Relaxed structures from a DFT study of the reaction O-H* + SiMe3(NHSiMe3) → O-SiMe2(NHSiMe3)* + CH4 (first ligand exchange) on amorphous SiO2 with 4.1 OH per nm²

They can include metastable forms, forms that only their symmetry keeps from distorting, and reference structures, such as a clean host or a free molecule. Many lattices were held, and may come from another functional. Learned potentials proposed many of the starting structures, and made any amorphous part.

A slab (6 C, 31 H, 1 N, 60 O and 31 Si atoms), relaxed in r2SCAN+rVV10 with the first 34 atoms held:
129
Lattice="12.0481 0 0 -0.1842 12.0409 0 0 0 27.5" pbc="T T F"
H 6.495 8.504 6
H 1.397 2.37 6.221
H 5.891 4.253 6.189
H 11.44 11.547 6.236
O 0.269 11.59 6.618
O 0.771 2.226 6.933
O 8.161 3.645 7.092
H 10.634 4.226 7.212
Si 6.606 3.958 7.436
Si 6.571 8.685 7.449
Si 0.771 0.764 7.654
O 7.192 10.182 7.744
H 2.94 4.14 7.884
Si 9.444 3.98 8.027
O 5.941 2.668 8.148
O 7.549 7.546 8.092
O 5.076 8.57 8.086
O 2.237 0.405 8.21
O 6.488 5.182 8.481
O 9.145 0.083 8.704
O 11.695 0.874 8.784
O 9.067 5.368 8.81
O 3.884 10.753 8.875
O 9.703 2.679 8.951
Si 7.654 6.183 8.968
Si 7.948 10.878 9
Si 3.326 0.06 9.346
Si 10.2 1.178 9.301
Si 4.285 9.267 9.312
O 8.806 9.659 9.647
O 2.968 8.441 9.835
O 6.863 11.426 10.101
O 5.329 9.28 10.562
O 2.308 11.819 10.685
Si 3.02 4.295 9.326
O 3.021 5.891 9.454
O 4.473 1.162 9.66
Si 5.367 2.513 9.67
O 4.385 3.745 9.993
O 1.805 3.59 10.138
O 7.318 6.421 10.534
Si 2.853 7.018 10.568
O 6.533 2.614 10.808
O 10.354 1.099 10.904
Si 9.194 9.472 11.215
O 1.404 6.782 11.264
O 11.727 3.291 11.54
O 10.677 10.003 11.503
O 4.134 7.026 11.577
Si 1.297 3.314 11.653
O 9.003 7.958 11.711
Si 7.106 11.491 11.705
O 9.04 3.182 11.779
Si 10.455 2.373 11.911
Si 4.963 8.398 11.911
O 7.973 0.857 12.045
Si 7.609 2.431 12.012
Si 7.659 7.078 11.965
Si 2.008 0.281 12.14
O 8.172 10.355 12.108
O 1.939 1.915 12.202
O 0.332 11.781 12.385
O 6.409 7.992 12.495
O 1.708 4.573 12.625
Si 1.182 6.121 12.735
O 5.859 11.328 12.723
Si 11.418 10.575 12.819
O 3.973 9.257 12.85
O 7.954 6.036 13.156
O 2.766 11.626 13.267
O 10.741 1.844 13.405
O 11.732 6.128 13.357
O 0.207 9.315 13.385
O 7.119 2.759 13.517
O 1.975 7.187 13.69
O 10.35 11.231 13.883
Si 3.371 10.277 13.954
Si 1.17 8.447 14.368
H 7.986 10.338 14.386
Si 5.955 11.273 14.376
Si 10.307 0.714 14.465
H 2.477 3.15 14.502
Si 8.285 6.416 14.717
O 9.736 7.163 14.739
O 8.77 1.003 14.846
O 7.138 10.252 14.841
Si 7.373 1.871 14.882
Si 11.226 6.558 14.87
O 2.278 9.503 14.879
O 4.57 10.684 14.94
O 6.244 0.72 14.957
H 7.029 8.254 15.148
H 4.032 2.827 15.274
C 2.947 2.747 15.401
O 7.143 7.323 15.39
O 0.176 7.735 15.436
H 2.708 1.68 15.463
O 8.433 5.043 15.579
O 11.289 0.92 15.751
H 9.362 4.89 15.855
O 11.132 5.29 15.852
H 2.39 5.904 15.875
H 7.565 3.705 16.078
O 7.226 2.788 16.179
H 11.846 4.679 16.247
H 11.355 0.196 16.378
H 0.342 2.686 16.489
C 2.799 5.478 16.795
H 3.881 5.644 16.774
Si 2.413 3.659 16.931
N 0.654 3.467 17.071
H 9.715 2.77 17.46
H 2.389 6.048 17.634
H 9.648 4.455 18.003
H 4.409 3.089 18.225
C 9.997 3.454 18.268
C 3.336 2.941 18.389
H 3.169 1.863 18.477
Si 11.83 3.425 18.607
H 11.96 0.971 18.983
H 0.052 5.848 19.007
H 9.44 3.141 19.157
H 3.083 3.404 19.346
C 0.155 1.864 19.57
C 0.274 4.94 19.576
H 1.335 4.958 19.837
H 1.202 1.788 19.868
H 11.592 1.828 20.477
H 11.753 4.989 20.51

A slab (12 H, 60 O and 29 Si atoms), relaxed in r2SCAN+rVV10 with the first 34 atoms held:
101
Lattice="12.0481 0 0 -0.1842 12.0409 0 0 0 27.5" pbc="T T F"
H 6.495 8.504 6
H 1.397 2.37 6.221
H 5.891 4.253 6.189
H 11.44 11.547 6.236
O 0.269 11.59 6.618
O 0.771 2.226 6.933
O 8.161 3.645 7.092
H 10.634 4.226 7.212
Si 6.606 3.958 7.436
Si 6.571 8.685 7.449
Si 0.771 0.764 7.654
O 7.192 10.182 7.744
H 2.94 4.14 7.884
Si 9.444 3.98 8.027
O 5.941 2.668 8.148
O 7.549 7.546 8.092
O 5.076 8.57 8.086
O 2.237 0.405 8.21
O 6.488 5.182 8.481
O 9.145 0.083 8.704
O 11.695 0.874 8.784
O 9.067 5.368 8.81
O 3.884 10.753 8.875
O 9.703 2.679 8.951
Si 7.654 6.183 8.968
Si 7.948 10.878 9
Si 3.326 0.06 9.346
Si 10.2 1.178 9.301
Si 4.285 9.267 9.312
O 8.806 9.659 9.647
O 2.968 8.441 9.835
O 6.863 11.426 10.101
O 5.329 9.28 10.562
O 2.308 11.819 10.685
Si 3.011 4.296 9.33
O 3.008 5.892 9.456
O 4.473 1.163 9.663
Si 5.362 2.518 9.668
O 4.383 3.75 9.991
O 1.806 3.586 10.155
O 7.316 6.428 10.53
Si 2.85 7.019 10.574
O 6.527 2.624 10.811
O 10.336 1.087 10.904
Si 9.201 9.472 11.214
O 1.41 6.787 11.28
O 10.684 10.009 11.49
O 11.733 3.259 11.556
O 4.141 7.022 11.571
Si 1.303 3.314 11.675
O 9.003 7.961 11.712
Si 7.104 11.481 11.703
O 9.043 3.172 11.779
Si 10.454 2.352 11.92
Si 4.963 8.395 11.91
Si 7.608 2.438 12.005
Si 7.658 7.08 11.964
Si 2.016 0.286 12.141
O 7.938 0.859 12.071
O 8.188 10.365 12.108
O 1.963 1.919 12.226
O 0.334 11.802 12.379
O 6.411 7.999 12.495
O 1.695 4.575 12.643
O 5.856 11.288 12.714
Si 1.173 6.125 12.753
O 3.961 9.25 12.844
Si 11.434 10.576 12.803
O 7.943 6.021 13.138
O 11.711 6.167 13.339
O 0.25 9.324 13.337
O 2.766 11.624 13.272
O 10.713 1.81 13.411
O 7.131 2.775 13.527
O 1.974 7.178 13.715
O 10.381 11.221 13.885
Si 3.361 10.264 13.952
Si 1.165 8.449 14.363
H 7.995 10.312 14.419
Si 5.95 11.232 14.362
Si 10.309 0.687 14.496
Si 8.275 6.379 14.709
O 9.7 7.169 14.723
Si 7.376 1.818 14.825
O 6.227 0.698 14.92
O 8.759 0.969 14.863
Si 11.201 6.588 14.86
O 2.271 9.505 14.885
O 7.136 10.237 14.856
O 4.568 10.66 14.938
H 7.011 8.196 15.186
O 7.112 7.256 15.392
O 0.136 7.78 15.413
O 8.556 5.027 15.541
H 7.891 4.352 15.767
H 0 0.665 15.931
O 11.114 0.875 15.882
O 11.297 5.33 15.861
H 10.442 4.891 15.994
O 7.236 2.825 16.097
H 7.342 2.463 16.98

A slab (5 C, 27 H, 1 N, 60 O and 31 Si atoms), relaxed in r2SCAN+rVV10 with the first 34 atoms held:
124
Lattice="12.0481 0 0 -0.1842 12.0409 0 0 0 27.5" pbc="T T F"
H 6.495 8.504 6
H 1.397 2.37 6.221
H 5.891 4.253 6.189
H 11.44 11.547 6.235
O 0.269 11.591 6.618
O 0.771 2.226 6.933
O 8.161 3.645 7.092
H 10.633 4.226 7.212
Si 6.606 3.958 7.436
Si 6.571 8.685 7.449
Si 0.771 0.764 7.654
O 7.192 10.182 7.743
H 2.94 4.14 7.884
Si 9.444 3.98 8.027
O 5.941 2.668 8.148
O 7.549 7.546 8.092
O 5.076 8.57 8.086
O 2.237 0.405 8.21
O 6.488 5.182 8.481
O 9.145 0.083 8.704
O 11.695 0.874 8.784
O 9.067 5.368 8.81
O 3.884 10.753 8.875
O 9.703 2.679 8.951
Si 7.654 6.183 8.968
Si 7.948 10.878 9
Si 3.326 0.06 9.347
Si 10.2 1.178 9.301
Si 4.285 9.267 9.312
O 8.806 9.659 9.647
O 2.968 8.441 9.835
O 6.863 11.426 10.101
O 5.329 9.28 10.562
O 2.308 11.819 10.685
Si 3.028 4.295 9.325
O 3.038 5.892 9.441
O 4.471 1.163 9.661
Si 5.369 2.512 9.668
O 4.393 3.747 9.994
O 1.819 3.585 10.144
O 7.327 6.416 10.539
Si 2.856 7.013 10.559
O 6.538 2.613 10.799
O 10.354 1.1 10.903
O 1.401 6.751 11.235
Si 9.196 9.475 11.216
O 11.735 3.289 11.533
O 10.678 10.008 11.506
O 4.131 7.026 11.575
Si 1.304 3.311 11.656
O 9.007 7.961 11.713
Si 7.106 11.494 11.706
O 9.041 3.188 11.764
Si 10.455 2.378 11.904
Si 4.964 8.396 11.91
O 7.97 0.862 12.048
Si 7.612 2.436 12.005
Si 7.665 7.078 11.97
Si 2.009 0.276 12.144
O 8.169 10.355 12.104
O 1.942 1.914 12.228
O 0.336 11.779 12.394
O 6.408 7.985 12.492
O 1.718 4.567 12.633
Si 1.187 6.119 12.72
O 5.859 11.33 12.722
O 3.977 9.259 12.849
Si 11.399 10.589 12.831
O 7.969 6.05 13.173
O 11.739 6.101 13.348
O 2.773 11.628 13.27
O 10.731 1.859 13.399
O 0.168 9.326 13.422
O 7.113 2.782 13.504
O 1.966 7.221 13.64
O 10.32 11.262 13.864
Si 3.375 10.275 13.956
Si 1.161 8.452 14.365
Si 5.955 11.288 14.375
Si 10.294 0.733 14.475
H 8.021 10.423 14.474
Si 8.295 6.443 14.733
O 8.753 1.03 14.839
H 3.22 4.672 14.806
O 9.766 7.147 14.769
O 6.227 0.744 14.937
Si 7.359 1.893 14.869
Si 11.248 6.524 14.865
O 2.277 9.502 14.873
O 7.144 10.282 14.854
O 4.576 10.684 14.94
H 7.074 8.316 15.147
H 0.968 2.746 15.169
O 7.168 7.38 15.384
O 0.209 7.687 15.436
O 8.41 5.08 15.62
O 11.239 0.862 15.756
C 3.007 4.977 15.835
O 11.166 5.236 15.838
H 2.317 5.824 15.807
H 3.706 1.713 15.93
H 11.836 4.496 15.909
H 9.332 4.918 15.906
N 0.829 3.007 16.146
H 7.528 3.738 16.057
O 7.216 2.813 16.166
H 3.948 5.341 16.262
Si 11.868 1.812 16.945
C 3.637 2.219 16.899
Si 2.355 3.573 16.861
H 4.629 2.635 17.103
H 9.723 3.015 17.192
H 1.481 0.058 17.457
H 3.435 1.457 17.655
C 10.507 2.665 17.869
C 0.747 0.63 18.033
H 10.883 3.53 18.423
H 1.219 5.027 18.507
H -0.153 11.959 18.459
H 10.031 1.987 18.583
C 1.928 4.195 18.567
H 1.268 1.111 18.863
H 2.83 4.567 19.062
H 1.494 3.431 19.219

A slab (5 C, 27 H, 1 N, 60 O and 31 Si atoms), relaxed in r2SCAN+rVV10 with the first 34 atoms held:
124
Lattice="12.0481 0 0 -0.1842 12.0409 0 0 0 27.5" pbc="T T F"
H 6.495 8.504 6
H 1.397 2.37 6.221
H 5.891 4.253 6.189
H 11.44 11.547 6.235
O 0.269 11.591 6.618
O 0.771 2.226 6.933
O 8.161 3.645 7.092
H 10.633 4.226 7.212
Si 6.606 3.958 7.436
Si 6.571 8.685 7.449
Si 0.771 0.764 7.654
O 7.192 10.182 7.743
H 2.94 4.14 7.884
Si 9.444 3.98 8.027
O 5.941 2.668 8.148
O 7.549 7.546 8.092
O 5.076 8.57 8.086
O 2.237 0.405 8.21
O 6.488 5.182 8.481
O 9.145 0.083 8.704
O 11.695 0.874 8.784
O 9.067 5.368 8.81
O 3.884 10.753 8.875
O 9.703 2.679 8.951
Si 7.654 6.183 8.968
Si 7.948 10.878 9
Si 3.326 0.06 9.347
Si 10.2 1.178 9.301
Si 4.285 9.267 9.312
O 8.806 9.659 9.647
O 2.968 8.441 9.835
O 6.863 11.426 10.101
O 5.329 9.28 10.562
O 2.308 11.819 10.685
Si 3.025 4.294 9.322
O 3.033 5.891 9.44
O 4.47 1.163 9.661
Si 5.367 2.513 9.669
O 4.387 3.746 9.992
O 1.811 3.587 10.136
O 7.325 6.419 10.538
Si 2.856 7.013 10.556
O 6.526 2.619 10.808
O 10.346 1.097 10.903
O 1.398 6.764 11.228
Si 9.191 9.478 11.22
O 11.722 3.288 11.517
O 10.668 10.018 11.522
Si 1.289 3.31 11.644
O 4.13 7.022 11.573
O 9.004 7.963 11.717
Si 7.101 11.492 11.707
O 9.029 3.19 11.763
Si 10.442 2.38 11.898
Si 4.962 8.394 11.908
O 7.961 0.863 12.042
Si 7.602 2.436 12.012
Si 7.663 7.078 11.97
Si 2.006 0.278 12.141
O 8.166 10.357 12.107
O 1.931 1.917 12.221
O 0.332 11.784 12.386
O 6.404 7.982 12.496
O 1.691 4.569 12.623
Si 1.169 6.122 12.703
O 5.855 11.324 12.726
O 3.967 9.255 12.842
Si 11.403 10.595 12.841
O 7.964 6.039 13.165
O 11.715 6.122 13.315
O 2.762 11.625 13.274
O 10.725 1.868 13.392
O 0.178 9.326 13.411
O 7.115 2.769 13.518
O 1.955 7.198 13.649
O 10.361 11.275 13.905
H 3.577 3.779 14.028
Si 3.365 10.267 13.952
Si 1.153 8.442 14.363
Si 5.949 11.271 14.379
Si 10.302 0.756 14.489
H 8.019 10.429 14.544
H 3.967 2.206 14.749
Si 8.283 6.402 14.732
O 8.743 0.989 14.817
Si 11.239 6.512 14.844
O 9.749 7.115 14.786
O 6.223 0.723 14.949
Si 7.362 1.867 14.877
H 1.062 2.726 14.894
O 2.275 9.484 14.872
O 7.125 10.254 14.864
O 4.564 10.674 14.938
C 3.865 3.277 14.954
H 4.855 3.646 15.24
H 7.043 8.253 15.158
O 7.149 7.319 15.399
O 0.181 7.687 15.422
O 8.414 5.028 15.599
H 2.239 5.963 15.745
O 11.195 0.984 15.784
H 11.894 4.49 15.809
O 11.193 5.187 15.78
N 1.081 2.918 15.895
H 9.339 4.845 15.854
H 7.556 3.693 16.083
O 7.237 2.771 16.187
Si 2.668 3.589 16.343
H 1.896 11.997 16.426
C 2.499 5.417 16.655
Si 0.285 1.634 16.778
H 3.452 5.827 17.007
C 1.373 0.196 17.227
H 1.738 5.643 17.409
H 0.562 11.353 17.387
H 3.676 1.781 17.735
C 3.325 2.802 17.903
H 10.678 3.033 17.949
H 1.951 0.361 18.138
H 4.19 3.39 18.226
C 11.491 2.368 18.256
H 2.613 2.792 18.733
H 11.066 1.591 18.898
H 0.139 2.956 18.86

A slab (5 C, 27 H, 1 N, 60 O and 31 Si atoms), relaxed in r2SCAN+rVV10 with the first 34 atoms held:
124
Lattice="12.0481 0 0 -0.1842 12.0409 0 0 0 27.5" pbc="T T F"
H 6.495 8.504 6
H 1.397 2.37 6.221
H 5.891 4.253 6.189
H 11.44 11.547 6.235
O 0.269 11.591 6.618
O 0.771 2.226 6.933
O 8.161 3.645 7.092
H 10.633 4.226 7.212
Si 6.606 3.958 7.436
Si 6.571 8.685 7.449
Si 0.771 0.764 7.654
O 7.192 10.182 7.743
H 2.94 4.14 7.884
Si 9.444 3.98 8.027
O 5.941 2.668 8.148
O 7.549 7.546 8.092
O 5.076 8.57 8.086
O 2.237 0.405 8.21
O 6.488 5.182 8.481
O 9.145 0.083 8.704
O 11.695 0.874 8.784
O 9.067 5.368 8.81
O 3.884 10.753 8.875
O 9.703 2.679 8.951
Si 7.654 6.183 8.968
Si 7.948 10.878 9
Si 3.326 0.06 9.347
Si 10.2 1.178 9.301
Si 4.285 9.267 9.312
O 8.806 9.659 9.647
O 2.968 8.441 9.835
O 6.863 11.426 10.101
O 5.329 9.28 10.562
O 2.308 11.819 10.685
Si 3.028 4.295 9.325
O 3.038 5.892 9.441
O 4.471 1.163 9.661
Si 5.369 2.512 9.668
O 4.392 3.746 9.994
O 1.817 3.587 10.144
O 7.326 6.417 10.538
Si 2.856 7.013 10.559
O 6.537 2.612 10.8
O 10.355 1.1 10.903
O 1.401 6.753 11.236
Si 9.195 9.475 11.216
O 11.734 3.29 11.534
O 10.678 10.009 11.505
O 4.13 7.026 11.576
Si 1.303 3.313 11.656
O 9.007 7.96 11.713
Si 7.107 11.493 11.706
O 9.04 3.189 11.762
Si 10.453 2.379 11.903
Si 4.964 8.396 11.91
O 7.972 0.862 12.048
Si 7.612 2.436 12.005
Si 7.665 7.078 11.969
Si 2.008 0.278 12.143
O 8.169 10.355 12.104
O 1.942 1.916 12.227
O 0.334 11.781 12.392
O 6.408 7.985 12.493
O 1.714 4.568 12.634
Si 1.185 6.12 12.72
O 5.859 11.331 12.722
O 3.977 9.26 12.849
Si 11.399 10.59 12.83
O 7.968 6.048 13.17
O 11.736 6.104 13.348
O 2.771 11.631 13.27
O 10.728 1.862 13.399
O 0.169 9.328 13.419
O 7.117 2.78 13.506
O 1.964 7.22 13.642
O 10.322 11.262 13.864
Si 3.374 10.277 13.954
Si 1.16 8.454 14.364
Si 5.955 11.287 14.375
Si 10.297 0.733 14.476
H 8.022 10.423 14.493
Si 8.293 6.436 14.73
O 8.755 1.026 14.845
H 3.226 4.63 14.794
O 9.761 7.149 14.767
O 6.228 0.742 14.939
Si 7.362 1.89 14.872
Si 11.245 6.529 14.864
O 2.276 9.503 14.872
O 7.139 10.278 14.857
O 4.574 10.686 14.939
H 7.057 8.296 15.147
H 0.955 2.762 15.183
O 7.161 7.362 15.387
O 0.205 7.693 15.435
O 8.418 5.071 15.614
O 11.249 0.864 15.752
C 3.023 4.955 15.818
O 11.164 5.242 15.84
H 2.349 5.815 15.778
H 11.835 4.503 15.919
H 9.342 4.916 15.897
H 3.704 1.709 15.96
H 7.535 3.735 16.059
O 7.216 2.812 16.167
N 0.82 3.02 16.161
H 3.972 5.308 16.237
Si 11.855 1.819 16.949
C 3.623 2.216 16.928
Si 2.353 3.578 16.869
H 4.614 2.63 17.142
H 9.743 3.092 17.173
H 1.469 0.078 17.5
H 3.412 1.455 17.681
C 10.472 2.651 17.858
C 0.729 0.656 18.061
H 9.929 1.933 18.479
H 10.846 3.447 18.508
H 1.223 5.062 18.493
H -0.169 11.991 18.497
C 1.933 4.232 18.564
H 1.244 1.155 18.885
H 2.836 4.611 19.053
H 1.501 3.477 19.226

A slab (5 C, 27 H, 1 N, 60 O and 31 Si atoms), relaxed in r2SCAN+rVV10 with the first 34 atoms held:
124
Lattice="12.0481 0 0 -0.1842 12.0409 0 0 0 27.5" pbc="T T F"
H 6.495 8.504 6
H 1.397 2.37 6.221
H 5.891 4.253 6.189
H 11.44 11.547 6.236
O 0.269 11.59 6.618
O 0.771 2.226 6.933
O 8.161 3.645 7.092
H 10.634 4.226 7.212
Si 6.606 3.958 7.436
Si 6.571 8.685 7.449
Si 0.771 0.764 7.654
O 7.192 10.182 7.744
H 2.94 4.14 7.884
Si 9.444 3.98 8.027
O 5.941 2.668 8.148
O 7.549 7.546 8.092
O 5.076 8.57 8.086
O 2.237 0.405 8.21
O 6.488 5.182 8.481
O 9.145 0.083 8.704
O 11.695 0.874 8.784
O 9.067 5.368 8.81
O 3.884 10.753 8.875
O 9.703 2.679 8.951
Si 7.654 6.183 8.968
Si 7.948 10.878 9
Si 3.326 0.06 9.346
Si 10.2 1.178 9.301
Si 4.285 9.267 9.312
O 8.806 9.659 9.647
O 2.968 8.441 9.835
O 6.863 11.426 10.101
O 5.329 9.28 10.562
O 2.308 11.819 10.685
Si 3.028 4.295 9.325
O 3.039 5.892 9.442
O 4.471 1.163 9.662
Si 5.369 2.512 9.669
O 4.392 3.746 9.994
O 1.819 3.588 10.146
O 7.327 6.416 10.539
Si 2.855 7.013 10.56
O 6.536 2.615 10.801
O 10.357 1.101 10.903
O 1.401 6.75 11.236
Si 9.195 9.475 11.216
O 11.737 3.291 11.536
O 10.679 10.008 11.504
O 4.13 7.026 11.577
Si 1.306 3.313 11.658
O 9.007 7.961 11.713
Si 7.108 11.494 11.706
O 9.043 3.19 11.762
Si 10.456 2.38 11.903
Si 4.963 8.397 11.91
O 7.973 0.863 12.044
Si 7.614 2.437 12.003
Si 7.665 7.079 11.97
Si 2.009 0.277 12.143
O 8.17 10.356 12.104
O 1.943 1.915 12.229
O 0.336 11.78 12.392
O 6.408 7.986 12.493
O 1.719 4.567 12.637
Si 1.187 6.119 12.722
O 5.861 11.334 12.723
O 3.978 9.262 12.849
Si 11.402 10.588 12.828
O 7.968 6.051 13.173
O 2.772 11.631 13.271
O 10.731 1.861 13.399
O 11.74 6.1 13.353
O 0.173 9.326 13.417
O 7.121 2.78 13.505
O 1.967 7.22 13.641
O 10.326 11.26 13.864
Si 3.376 10.277 13.956
Si 1.164 8.453 14.364
Si 5.956 11.291 14.376
Si 10.298 0.731 14.474
H 8.027 10.439 14.505
Si 8.293 6.448 14.732
O 8.755 1.019 14.837
O 9.765 7.154 14.765
O 6.23 0.746 14.94
Si 7.367 1.891 14.87
H 3.123 4.808 14.851
Si 11.246 6.53 14.867
O 2.278 9.503 14.873
O 7.142 10.283 14.859
O 4.576 10.688 14.94
H 7.068 8.318 15.139
H 0.935 2.775 15.189
O 7.166 7.384 15.383
O 0.207 7.694 15.435
O 8.412 5.088 15.623
O 11.242 0.862 15.754
H 3.708 1.832 15.762
O 11.158 5.247 15.847
H 11.825 4.505 15.933
H 9.337 4.93 15.904
C 2.931 5.051 15.9
H 2.212 5.874 15.937
H 7.545 3.739 16.053
O 7.235 2.813 16.167
N 0.808 3.019 16.172
H 3.872 5.426 16.318
C 3.644 2.243 16.776
Si 2.346 3.577 16.868
Si 11.87 1.796 16.957
H 4.635 2.644 17.012
H 9.778 3.083 17.247
H 1.488 0.035 17.412
H 3.453 1.409 17.456
C 10.505 2.605 17.909
C 0.771 0.602 18.013
H -0.119 11.928 18.448
H 9.957 1.87 18.506
H 10.891 3.371 18.588
C 1.976 4.104 18.619
H 1.243 4.916 18.63
H 1.315 1.069 18.836
H 2.89 4.48 19.09
H 1.595 3.298 19.252

A slab (5 C, 27 H, 1 N, 60 O and 31 Si atoms), relaxed in r2SCAN+rVV10 with the first 34 atoms held:
124
Lattice="12.0481 0 0 -0.1842 12.0409 0 0 0 27.5" pbc="T T F"
H 6.495 8.504 6
H 1.397 2.37 6.221
H 5.891 4.253 6.189
H 11.44 11.547 6.236
O 0.269 11.59 6.618
O 0.771 2.226 6.933
O 8.161 3.645 7.092
H 10.634 4.226 7.212
Si 6.606 3.958 7.436
Si 6.571 8.685 7.449
Si 0.771 0.764 7.654
O 7.192 10.182 7.744
H 2.94 4.14 7.884
Si 9.444 3.98 8.027
O 5.941 2.668 8.148
O 7.549 7.546 8.092
O 5.076 8.57 8.086
O 2.237 0.405 8.21
O 6.488 5.182 8.481
O 9.145 0.083 8.704
O 11.695 0.874 8.784
O 9.067 5.368 8.81
O 3.884 10.753 8.875
O 9.703 2.679 8.951
Si 7.654 6.183 8.968
Si 7.948 10.878 9
Si 3.326 0.06 9.346
Si 10.2 1.178 9.301
Si 4.285 9.267 9.312
O 8.806 9.659 9.647
O 2.968 8.441 9.835
O 6.863 11.426 10.101
O 5.329 9.28 10.562
O 2.308 11.819 10.685
Si 3.015 4.297 9.33
O 3.006 5.893 9.455
O 4.471 1.165 9.66
Si 5.362 2.517 9.668
O 4.388 3.753 9.99
O 1.813 3.587 10.156
O 7.316 6.425 10.532
Si 2.849 7.019 10.573
O 6.526 2.613 10.81
O 10.338 1.093 10.904
Si 9.202 9.473 11.216
O 1.408 6.787 11.282
O 11.733 3.275 11.539
O 10.681 10.008 11.514
O 4.14 7.021 11.57
Si 1.303 3.314 11.674
O 9.004 7.96 11.712
Si 7.107 11.483 11.701
O 9.036 3.181 11.751
Si 10.451 2.372 11.904
Si 4.964 8.394 11.909
Si 7.609 2.438 12.005
Si 7.66 7.079 11.963
Si 2.007 0.282 12.143
O 7.942 0.857 12.082
O 8.184 10.362 12.106
O 1.955 1.917 12.222
O 0.326 11.8 12.388
O 6.411 7.994 12.496
O 1.695 4.577 12.646
O 5.85 11.276 12.696
Si 1.171 6.127 12.755
Si 11.415 10.592 12.833
O 3.964 9.238 12.852
O 7.946 6.024 13.142
O 2.766 11.607 13.257
O 10.701 1.854 13.403
O 11.711 6.155 13.352
O 0.215 9.34 13.395
O 7.143 2.793 13.52
O 1.963 7.19 13.713
O 10.338 11.253 13.886
Si 3.362 10.261 13.953
Si 5.96 11.234 14.341
Si 1.157 8.454 14.384
H 8.01 10.324 14.423
Si 10.318 0.725 14.49
Si 8.272 6.379 14.711
O 9.703 7.159 14.742
Si 7.368 1.859 14.85
O 7.144 10.239 14.845
O 6.254 0.7 14.875
O 8.788 1.062 14.915
Si 11.204 6.574 14.871
O 2.281 9.496 14.893
O 4.577 10.668 14.927
H 3.744 1.376 15.127
H 7.007 8.2 15.17
O 7.115 7.264 15.397
O 0.147 7.752 15.437
O 8.529 5.027 15.559
H 2.07 1.388 15.69
H 3.025 2.868 15.743
H 7.876 4.313 15.7
O 11.313 0.805 15.764
C 3.073 1.784 15.886
O 11.263 5.302 15.865
H 10.379 4.921 16
O 7.16 2.827 16.115
H 11.443 1.664 16.175
H 4.57 4.444 16.814
H 6.031 5.341 17.223
H 3.709 10.918 17.281
C 5.396 4.505 17.53
Si 3.614 1.326 17.616
Si 6.357 2.926 17.603
N 5.33 1.591 17.847
H 2.082 11.301 17.84
C 3.139 11.558 17.959
H 5.808 0.742 18.13
H 4.973 4.751 18.508
H 2.746 3.423 18.649
H 8.437 3.766 18.628
H 1.556 2.126 18.735
H 8.294 2.018 18.838
C 2.624 2.35 18.825
C 7.732 2.958 18.847
H 3.423 11.306 18.987
H 2.92 2.142 19.858
H 7.35 3.11 19.859
